Relaxed structures from a DFT study of SiHCl3 adsorbed on AlN(0001), with NH2 on three in four of the top Al atoms and NH3 on the rest

They can include metastable forms and reference structures, such as a clean host or a free molecule. Learned potentials proposed many of the starting structures, and made any amorphous part.

A slab (Al48Cl3H37N60Si), relaxed in r2SCAN+rVV10 with the first 57 atoms held:
149
Lattice="10.7517 0 0 -5.3759 9.3113 0 0 0 33" pbc="T T F"
H 1.787 0.009 5
H -0.886 1.552 5
H 1.786 3.095 5
H 7.163 3.113 5
H 4.49 4.656 5
H 1.787 6.216 5
H 7.163 6.199 5
H -0.885 7.759 5
H 1.787 9.303 5
N 7.169 0.002 6.022
N 4.48 1.552 6.023
N 9.854 1.552 6.022
N 1.793 3.106 6.022
N 7.169 3.103 6.022
N -0.896 4.656 6.023
N 4.478 4.656 6.022
N -3.583 6.209 6.023
N 1.793 6.206 6.022
N -0.897 7.76 6.023
N 4.48 7.759 6.023
N -3.583 9.31 6.023
Al 3.621 0.063 6.587
Al 0.896 1.552 6.617
Al 6.199 1.552 6.587
Al 3.62 3.041 6.587
Al -1.755 3.167 6.587
Al 0.823 4.656 6.587
Al 6.272 4.656 6.617
Al -1.755 6.144 6.587
Al 3.62 6.271 6.587
Al 0.896 7.76 6.617
Al 6.199 7.759 6.587
Al 3.621 9.248 6.587
N 3.584 0 8.482
N 8.96 0 8.482
N 0.896 1.552 8.482
N 6.272 1.552 8.482
N -1.792 3.104 8.482
N 3.584 3.104 8.482
N 0.896 4.656 8.482
N 6.272 4.656 8.482
N -1.792 6.207 8.482
N 3.584 6.207 8.482
N -4.48 7.759 8.482
N 0.896 7.759 8.482
Al 1.792 0 9.07
Al 7.168 0 9.07
Al -0.896 1.552 9.07
Al 4.48 1.552 9.07
Al 1.792 3.104 9.07
Al 7.168 3.104 9.07
Al -0.896 4.656 9.07
Al 4.48 4.656 9.07
Al -3.584 6.207 9.07
Al 1.792 6.207 9.07
Al -0.896 7.759 9.07
Al 4.48 7.759 9.07
N 1.791 0.007 10.945
N 7.162 6.203 10.946
N -0.889 7.757 10.945
N -0.892 1.549 10.952
N 4.481 1.554 10.958
N 1.787 3.103 10.951
N 7.169 3.108 10.952
N -0.894 4.654 10.958
N 4.484 4.651 10.951
N 1.795 6.213 10.951
N 4.478 7.759 10.958
N 1.788 9.31 10.952
Al 8.954 0.003 11.567
Al 0.895 1.553 11.581
Al 6.278 1.556 11.568
Al 3.576 3.107 11.567
Al 8.96 3.097 11.567
Al 0.903 4.662 11.566
Al 6.271 4.654 11.584
Al -1.798 6.212 11.553
Al 3.586 6.199 11.567
Al -4.473 7.762 11.553
Al 0.898 7.76 11.582
Al -1.792 9.304 11.553
N -1.804 6.212 13.427
N -4.47 7.767 13.428
N -1.788 9.299 13.427
N 0.896 1.553 13.46
N 6.276 1.565 13.453
N -1.782 3.095 13.452
N 3.565 3.099 13.453
N 0.903 4.676 13.45
N 6.271 4.654 13.463
N 3.599 6.192 13.452
N 0.898 7.76 13.46
N 3.572 9.307 13.451
Al 4.475 1.544 13.971
Al -0.898 4.665 13.968
Al 4.49 7.758 13.971
Al 1.802 0.004 14.062
Al 7.155 0.005 14.089
Al 9.859 1.536 14.088
Al 1.768 3.111 14.082
Al 7.18 3.113 14.091
Al 4.486 4.631 14.088
Al 1.81 6.226 14.082
Al 7.161 6.213 14.064
Al -0.896 7.749 14.063
N 1.883 0.094 15.922
N 7.006 0.055 15.934
N 9.898 1.381 15.931
N 4.423 1.464 15.903
N 1.578 3.162 15.925
N 7.305 3.216 15.936
N 4.538 4.441 15.931
N -0.934 4.755 15.896
N 7.042 6.229 15.926
N 1.957 6.365 15.924
N -0.849 7.636 15.924
N 4.586 7.752 15.903
H 1.037 0.562 16.245
H 5.214 0.883 16.211
H 3.52 1.018 16.176
H -1.829 4.365 16.215
H 7.069 5.258 16.238
H -0.864 5.76 16.17
H 5.419 7.189 16.177
H -0.021 8.139 16.241
H 4.699 8.727 16.21
H 4.515 2.414 16.274
H -0.16 4.198 16.269
H 3.715 7.361 16.272
H 7.192 0.917 16.424
H 9.071 1.107 16.439
H 7.977 2.636 16.416
H 1.801 4.029 16.393
H 3.689 4.193 16.418
H 2.605 5.741 16.384
H -2.923 6.656 16.4
H -1.612 8.104 16.399
H -3.519 8.508 16.393
H -0.335 2.075 16.453
H 1.904 2.393 16.495
H 6.452 3.294 16.475
H 5.066 5.089 16.502
H 1.135 6.467 16.505
H 1.977 8.576 16.461
Cl -1.173 3.244 19.106
Cl 1.674 1.528 19.189
Cl 1.732 4.849 19.206
Si 0.723 3.197 19.834
H 0.671 3.201 21.3

A slab (Al48Cl3H37N60Si), relaxed in r2SCAN+rVV10 with the first 57 atoms held:
149
Lattice="10.7517 0 0 -5.3759 9.3113 0 0 0 33" pbc="T T F"
H 1.787 0.009 5
H -0.886 1.552 5
H 1.786 3.095 5
H 7.163 3.113 5
H 4.49 4.656 5
H 1.787 6.216 5
H 7.163 6.199 5
H -0.885 7.759 5
H 1.787 9.303 5
N 7.169 0.002 6.022
N 4.48 1.552 6.023
N 9.854 1.552 6.022
N 1.793 3.106 6.022
N 7.169 3.103 6.022
N -0.896 4.656 6.023
N 4.478 4.656 6.022
N -3.583 6.209 6.023
N 1.793 6.206 6.022
N -0.897 7.76 6.023
N 4.48 7.759 6.023
N -3.583 9.31 6.023
Al 3.621 0.063 6.587
Al 0.896 1.552 6.617
Al 6.199 1.552 6.587
Al 3.62 3.041 6.587
Al -1.755 3.167 6.587
Al 0.823 4.656 6.587
Al 6.272 4.656 6.617
Al -1.755 6.144 6.587
Al 3.62 6.271 6.587
Al 0.896 7.76 6.617
Al 6.199 7.759 6.587
Al 3.621 9.248 6.587
N 3.584 0 8.482
N 8.96 0 8.482
N 0.896 1.552 8.482
N 6.272 1.552 8.482
N -1.792 3.104 8.482
N 3.584 3.104 8.482
N 0.896 4.656 8.482
N 6.272 4.656 8.482
N -1.792 6.207 8.482
N 3.584 6.207 8.482
N -4.48 7.759 8.482
N 0.896 7.759 8.482
Al 1.792 0 9.07
Al 7.168 0 9.07
Al -0.896 1.552 9.07
Al 4.48 1.552 9.07
Al 1.792 3.104 9.07
Al 7.168 3.104 9.07
Al -0.896 4.656 9.07
Al 4.48 4.656 9.07
Al -3.584 6.207 9.07
Al 1.792 6.207 9.07
Al -0.896 7.759 9.07
Al 4.48 7.759 9.07
N 1.791 0.007 10.946
N 7.163 6.203 10.945
N -0.889 7.756 10.946
N -0.893 1.549 10.951
N 4.48 1.554 10.957
N 1.786 3.103 10.951
N 7.169 3.108 10.952
N -0.894 4.654 10.958
N 4.483 4.651 10.951
N 1.794 6.212 10.952
N 4.478 7.759 10.958
N 1.787 9.309 10.952
Al 8.953 0.003 11.567
Al 0.895 1.554 11.581
Al 6.278 1.555 11.566
Al 3.575 3.106 11.566
Al 8.96 3.097 11.567
Al 0.903 4.661 11.568
Al 6.271 4.654 11.581
Al -1.798 6.211 11.554
Al 3.585 6.199 11.567
Al -4.473 7.762 11.552
Al 0.898 7.759 11.583
Al -1.792 9.303 11.552
N -1.805 6.211 13.429
N -4.47 7.768 13.427
N -1.788 9.297 13.427
N 0.895 1.554 13.46
N 6.274 1.562 13.45
N -1.783 3.095 13.452
N 3.563 3.097 13.451
N 0.902 4.675 13.454
N 6.27 4.654 13.46
N 3.598 6.192 13.453
N 0.897 7.758 13.463
N 3.572 9.308 13.451
Al 4.474 1.543 13.969
Al -0.9 4.664 13.972
Al 4.49 7.758 13.969
Al 1.802 0.006 14.059
Al 7.154 0.004 14.089
Al 9.858 1.538 14.089
Al 1.768 3.11 14.085
Al 7.178 3.112 14.086
Al 4.486 4.629 14.083
Al 1.81 6.224 14.087
Al 7.158 6.213 14.062
Al -0.897 7.748 14.065
N 1.879 0.103 15.918
N 7.005 0.054 15.934
N 9.892 1.383 15.934
N 4.424 1.464 15.9
N 1.579 3.163 15.929
N 7.3 3.212 15.929
N 4.538 4.434 15.923
N -0.94 4.748 15.903
N 7.034 6.225 15.925
N 1.956 6.359 15.931
N -0.849 7.631 15.927
N 4.585 7.755 15.898
H 1.026 0.558 16.24
H 5.212 0.879 16.209
H 3.519 1.022 16.173
H -1.838 4.358 16.214
H 7.065 5.253 16.232
H -0.869 5.752 16.177
H 5.416 7.191 16.175
H -0.024 8.138 16.244
H 4.699 8.728 16.21
H 4.522 2.414 16.269
H -0.164 4.189 16.271
H 3.715 7.365 16.272
H 7.18 0.918 16.424
H 9.059 1.099 16.428
H 7.969 2.636 16.417
H 1.795 4.031 16.399
H 3.684 4.184 16.401
H 2.612 5.747 16.396
H -2.935 6.654 16.405
H -1.614 8.087 16.411
H -3.509 8.518 16.389
H -0.349 2.076 16.465
H 1.891 2.39 16.502
H 6.45 3.307 16.469
H 5.054 5.086 16.499
H 1.135 6.47 16.511
H 1.977 8.577 16.465
Cl 4.441 6.141 19.134
Cl 7.461 4.743 19.161
Cl -3.595 8.059 19.169
Si 6.351 6.312 19.814
H 6.327 6.305 21.28

A slab (Al48Cl3H37N60Si), relaxed in r2SCAN+rVV10 with the first 57 atoms held:
149
Lattice="10.7517 0 0 -5.3759 9.3113 0 0 0 33" pbc="T T F"
H 1.787 0.009 5
H -0.886 1.552 5
H 1.786 3.095 5
H 7.163 3.113 5
H 4.49 4.656 5
H 1.787 6.216 5
H 7.163 6.199 5
H -0.885 7.759 5
H 1.787 9.303 5
N 7.169 0.002 6.022
N 4.48 1.552 6.023
N 9.854 1.552 6.022
N 1.793 3.106 6.022
N 7.169 3.103 6.022
N -0.896 4.656 6.023
N 4.478 4.656 6.022
N -3.583 6.209 6.023
N 1.793 6.206 6.022
N -0.897 7.76 6.023
N 4.48 7.759 6.023
N -3.583 9.31 6.023
Al 3.621 0.063 6.587
Al 0.896 1.552 6.617
Al 6.199 1.552 6.587
Al 3.62 3.041 6.587
Al -1.755 3.167 6.587
Al 0.823 4.656 6.587
Al 6.272 4.656 6.617
Al -1.755 6.144 6.587
Al 3.62 6.271 6.587
Al 0.896 7.76 6.617
Al 6.199 7.759 6.587
Al 3.621 9.248 6.587
N 3.584 0 8.482
N 8.96 0 8.482
N 0.896 1.552 8.482
N 6.272 1.552 8.482
N -1.792 3.104 8.482
N 3.584 3.104 8.482
N 0.896 4.656 8.482
N 6.272 4.656 8.482
N -1.792 6.207 8.482
N 3.584 6.207 8.482
N -4.48 7.759 8.482
N 0.896 7.759 8.482
Al 1.792 0 9.07
Al 7.168 0 9.07
Al -0.896 1.552 9.07
Al 4.48 1.552 9.07
Al 1.792 3.104 9.07
Al 7.168 3.104 9.07
Al -0.896 4.656 9.07
Al 4.48 4.656 9.07
Al -3.584 6.207 9.07
Al 1.792 6.207 9.07
Al -0.896 7.759 9.07
Al 4.48 7.759 9.07
N 1.791 0.007 10.945
N 7.163 6.203 10.946
N -0.889 7.757 10.946
N -0.893 1.549 10.951
N 4.481 1.554 10.958
N 1.787 3.103 10.951
N 7.169 3.108 10.952
N -0.895 4.654 10.958
N 4.484 4.652 10.951
N 1.794 6.213 10.951
N 4.478 7.759 10.958
N 1.787 9.31 10.952
Al 8.953 0.003 11.566
Al 0.895 1.553 11.581
Al 6.278 1.556 11.568
Al 3.576 3.107 11.566
Al 8.96 3.097 11.566
Al 0.903 4.662 11.566
Al 6.271 4.654 11.582
Al -1.798 6.212 11.553
Al 3.586 6.199 11.566
Al -4.473 7.762 11.553
Al 0.898 7.759 11.582
Al -1.792 9.304 11.553
N -1.804 6.212 13.428
N -4.47 7.768 13.428
N -1.79 9.299 13.428
N 0.895 1.553 13.459
N 6.275 1.564 13.453
N -1.783 3.095 13.451
N 3.565 3.099 13.451
N 0.902 4.675 13.45
N 6.272 4.654 13.461
N 3.599 6.193 13.451
N 0.898 7.758 13.461
N 3.571 9.307 13.451
Al 4.474 1.545 13.971
Al -0.899 4.665 13.968
Al 4.49 7.758 13.97
Al 1.801 0.005 14.064
Al 7.154 0.004 14.09
Al 9.858 1.537 14.086
Al 1.768 3.11 14.08
Al 7.179 3.113 14.09
Al 4.487 4.632 14.083
Al 1.811 6.224 14.084
Al 7.16 6.214 14.064
Al -0.897 7.75 14.063
N 1.878 0.101 15.926
N 7.003 0.058 15.934
N 9.893 1.384 15.93
N 4.417 1.471 15.903
N 1.577 3.171 15.921
N 7.295 3.219 15.935
N 4.535 4.442 15.926
N -0.941 4.75 15.898
N 7.04 6.233 15.926
N 1.948 6.364 15.926
N -0.854 7.642 15.924
N 4.583 7.754 15.901
H 1.031 0.571 16.244
H 5.206 0.891 16.216
H 3.513 1.027 16.175
H -1.84 4.362 16.213
H 7.062 5.264 16.242
H -0.87 5.753 16.173
H 5.42 7.194 16.176
H -0.028 8.149 16.239
H 4.692 8.729 16.209
H 4.509 2.423 16.271
H -0.167 4.192 16.269
H 3.714 7.36 16.271
H 7.178 0.925 16.419
H 9.057 1.118 16.427
H -0.344 2.084 16.45
H 7.957 2.645 16.435
H 1.79 4.048 16.375
H 3.672 4.202 16.393
H 2.587 5.757 16.418
H -2.923 6.66 16.398
H -1.62 8.112 16.393
H -3.526 8.517 16.4
H 1.89 2.413 16.512
H 6.437 3.316 16.463
H 5.045 5.102 16.499
H 1.125 6.5 16.497
H 1.978 8.585 16.469
Cl 0.017 6.124 19.111
Cl -0.137 2.812 19.199
Cl 2.814 4.338 19.153
Si 0.896 4.444 19.829
H 0.91 4.474 21.295

A slab (Al48Cl3H37N60Si), relaxed in r2SCAN+rVV10 with the first 57 atoms held:
149
Lattice="10.7517 0 0 -5.3759 9.3113 0 0 0 33" pbc="T T F"
H 1.787 0.009 5
H -0.886 1.552 5
H 1.786 3.095 5
H 7.163 3.113 5
H 4.49 4.656 5
H 1.787 6.216 5
H 7.163 6.199 5
H -0.885 7.759 5
H 1.787 9.303 5
N 7.169 0.002 6.022
N 4.48 1.552 6.023
N 9.854 1.552 6.022
N 1.793 3.106 6.022
N 7.169 3.103 6.022
N -0.896 4.656 6.023
N 4.478 4.656 6.022
N -3.583 6.209 6.023
N 1.793 6.206 6.022
N -0.897 7.76 6.023
N 4.48 7.759 6.023
N -3.583 9.31 6.023
Al 3.621 0.063 6.587
Al 0.896 1.552 6.617
Al 6.199 1.552 6.587
Al 3.62 3.041 6.587
Al -1.755 3.167 6.587
Al 0.823 4.656 6.587
Al 6.272 4.656 6.617
Al -1.755 6.144 6.587
Al 3.62 6.271 6.587
Al 0.896 7.76 6.617
Al 6.199 7.759 6.587
Al 3.621 9.248 6.587
N 3.584 0 8.482
N 8.96 0 8.482
N 0.896 1.552 8.482
N 6.272 1.552 8.482
N -1.792 3.104 8.482
N 3.584 3.104 8.482
N 0.896 4.656 8.482
N 6.272 4.656 8.482
N -1.792 6.207 8.482
N 3.584 6.207 8.482
N -4.48 7.759 8.482
N 0.896 7.759 8.482
Al 1.792 0 9.07
Al 7.168 0 9.07
Al -0.896 1.552 9.07
Al 4.48 1.552 9.07
Al 1.792 3.104 9.07
Al 7.168 3.104 9.07
Al -0.896 4.656 9.07
Al 4.48 4.656 9.07
Al -3.584 6.207 9.07
Al 1.792 6.207 9.07
Al -0.896 7.759 9.07
Al 4.48 7.759 9.07
N 1.791 0.006 10.948
N -0.889 1.552 10.947
N 7.165 3.11 10.947
N 7.163 6.204 10.948
N -0.891 7.757 10.948
N 1.789 9.306 10.947
N 4.478 1.553 10.957
N 1.79 3.103 10.954
N -0.894 4.656 10.956
N 4.482 4.654 10.954
N 1.793 6.21 10.954
N 4.48 7.757 10.957
Al 8.957 0.005 11.556
Al 0.898 1.553 11.584
Al 6.277 1.552 11.555
Al 3.579 3.107 11.571
Al 8.958 3.099 11.555
Al 0.901 4.658 11.571
Al 6.27 4.657 11.583
Al -1.798 6.211 11.558
Al 3.583 6.202 11.572
Al -4.473 7.762 11.56
Al 0.896 7.757 11.582
Al -1.793 9.305 11.558
N 8.957 0.006 13.433
N 6.278 1.551 13.43
N 8.956 3.098 13.43
N -1.803 6.209 13.436
N -4.471 7.768 13.438
N -1.789 9.301 13.436
N 0.899 1.554 13.464
N 3.577 3.1 13.46
N 0.896 4.664 13.461
N 6.268 4.658 13.463
N 3.591 6.204 13.461
N 0.896 7.755 13.461
Al 4.488 1.542 13.974
Al -0.908 4.653 13.976
Al 4.485 7.771 13.977
Al 1.8 0.008 14.074
Al 7.167 0.003 14.067
Al 9.853 1.552 14.072
Al 1.781 3.106 14.092
Al 7.17 3.103 14.068
Al 4.484 4.645 14.094
Al 1.8 6.216 14.092
Al 7.158 6.21 14.073
Al -0.895 7.748 14.066
N 1.89 0.084 15.935
N -0.859 1.494 15.93
N 4.526 1.458 15.91
N 1.653 3.152 15.938
N 7.205 3.165 15.924
N 4.513 4.513 15.941
N -1.003 4.661 15.913
N 7.057 6.245 15.934
N 1.898 6.311 15.94
N -0.861 7.644 15.928
N 4.555 7.845 15.912
N 1.736 9.304 15.931
H 5.371 0.926 16.191
H 3.661 0.984 16.224
H -0.06 2.055 16.23
H 6.318 3.565 16.232
H -1.893 4.198 16.186
H -0.979 5.644 16.23
H 5.401 7.333 16.219
H 1.851 8.325 16.205
H 4.599 8.845 16.192
H 1.097 0.578 16.333
H 4.587 2.402 16.298
H -0.217 4.133 16.297
H 7.029 5.311 16.328
H 3.714 7.428 16.314
H -0.028 8.095 16.293
H 7.903 0.452 16.369
H 9.11 1.925 16.408
H 7.237 2.271 16.398
H 1.777 4.046 16.392
H 3.679 4.18 16.403
H 2.612 5.768 16.405
H -2.884 6.662 16.38
H -1.618 8.145 16.38
H -3.531 8.486 16.383
H 2.033 2.423 16.527
H 4.966 5.203 16.524
H 1.072 6.347 16.521
H 0.305 8.346 18.486
Cl 6.309 1.792 19.094
Cl 3.121 8.601 19.097
Si 1.171 9.106 19.39
Cl 0.669 8.666 21.31

A slab (Al48Cl3H37N60Si), relaxed in r2SCAN+rVV10 with the first 57 atoms held:
149
Lattice="10.7517 0 0 -5.3759 9.3113 0 0 0 33" pbc="T T F"
H 1.787 0.009 5
H -0.886 1.552 5
H 1.786 3.095 5
H 7.163 3.113 5
H 4.49 4.656 5
H 1.787 6.216 5
H 7.163 6.199 5
H -0.885 7.759 5
H 1.787 9.303 5
N 7.169 0.002 6.022
N 4.48 1.552 6.023
N 9.854 1.552 6.022
N 1.793 3.106 6.022
N 7.169 3.103 6.022
N -0.896 4.656 6.023
N 4.478 4.656 6.022
N -3.583 6.209 6.023
N 1.793 6.206 6.022
N -0.897 7.76 6.023
N 4.48 7.759 6.023
N -3.583 9.31 6.023
Al 3.621 0.063 6.587
Al 0.896 1.552 6.617
Al 6.199 1.552 6.587
Al 3.62 3.041 6.587
Al -1.755 3.167 6.587
Al 0.823 4.656 6.587
Al 6.272 4.656 6.617
Al -1.755 6.144 6.587
Al 3.62 6.271 6.587
Al 0.896 7.76 6.617
Al 6.199 7.759 6.587
Al 3.621 9.248 6.587
N 3.584 0 8.482
N 8.96 0 8.482
N 0.896 1.552 8.482
N 6.272 1.552 8.482
N -1.792 3.104 8.482
N 3.584 3.104 8.482
N 0.896 4.656 8.482
N 6.272 4.656 8.482
N -1.792 6.207 8.482
N 3.584 6.207 8.482
N -4.48 7.759 8.482
N 0.896 7.759 8.482
Al 1.792 0 9.07
Al 7.168 0 9.07
Al -0.896 1.552 9.07
Al 4.48 1.552 9.07
Al 1.792 3.104 9.07
Al 7.168 3.104 9.07
Al -0.896 4.656 9.07
Al 4.48 4.656 9.07
Al -3.584 6.207 9.07
Al 1.792 6.207 9.07
Al -0.896 7.759 9.07
Al 4.48 7.759 9.07
N 1.79 0.003 10.949
N 7.168 3.111 10.946
N -0.895 4.658 10.946
N 1.796 6.205 10.95
N 7.155 6.205 10.944
N -0.888 7.762 10.947
N -0.892 1.554 10.952
N 4.482 1.56 10.957
N 1.791 3.099 10.954
N 4.481 4.652 10.958
N 4.476 7.761 10.961
N 1.796 9.305 10.954
Al 3.585 0.003 11.545
Al -1.804 6.208 11.541
Al 8.963 0.006 11.571
Al 0.896 1.551 11.568
Al 6.284 1.555 11.559
Al -1.794 3.111 11.562
Al 3.58 3.111 11.58
Al 0.896 4.657 11.566
Al 6.269 4.654 11.589
Al 3.585 6.201 11.584
Al 0.906 7.749 11.572
Al -4.48 7.759 11.567
N 3.591 0.004 13.425
N 6.288 1.55 13.431
N -1.789 3.113 13.438
N 0.899 4.647 13.444
N -1.815 6.223 13.401
N -4.484 7.771 13.447
N 8.973 0.025 13.47
N 0.896 1.546 13.453
N 3.561 3.094 13.484
N 6.271 4.649 13.465
N 3.592 6.203 13.469
N 0.903 7.737 13.453
Al 4.492 1.543 13.988
Al -0.884 1.583 14.04
Al -0.905 4.687 14.038
Al -0.901 7.751 13.972
Al 4.481 7.77 14.022
Al 1.764 3.092 14.051
Al 7.175 3.106 14.082
Al 4.487 4.638 14.132
Al 1.798 6.189 14.101
Al 7.157 6.208 14.079
Al -3.571 9.303 14.059
Al 1.791 9.306 14.071
N -0.909 4.874 15.845
N 4.759 1.496 15.874
N 7.263 3.139 15.931
N 1.899 6.062 15.94
N 6.993 6.275 15.912
N -0.957 7.712 15.899
N 4.494 7.672 15.945
N 1.634 9.141 15.888
N -3.444 9.234 15.886
N -0.919 1.846 15.975
H 5.318 2.341 16.035
H 9.111 2.589 16.048
N 1.615 3.131 16.004
N 4.462 4.591 15.95
H 5.457 0.742 16.07
H 1.571 4.164 16.137
H -1.038 6.698 16.136
H 1.853 8.179 16.142
H 3.7 7.072 16.186
H 5.346 7.131 16.196
H -1.802 8.213 16.209
H 2.741 5.622 16.317
H -3.391 7.113 16.345
H -0.128 8.13 16.328
H 2.419 0.61 16.448
H 6.596 3.764 16.369
H -1.681 4.526 16.396
H -0.102 4.946 16.436
H 5.129 5.177 16.436
H 7.315 2.337 16.547
H 7.338 5.5 16.46
H -4.228 8.956 16.459
H 7.493 0.343 16.624
H 9.415 1.08 16.579
H 2.473 2.892 16.567
H 4.093 3.94 16.637
H 4.372 8.447 16.634
H 4.097 1.554 16.679
H 1.31 6.373 16.698
Si 0.404 2.341 17.068
H 0.924 1.182 17.751
Cl 9.025 0.169 18.297
Cl 3.374 2.427 18.328
Cl -0.209 3.607 18.542
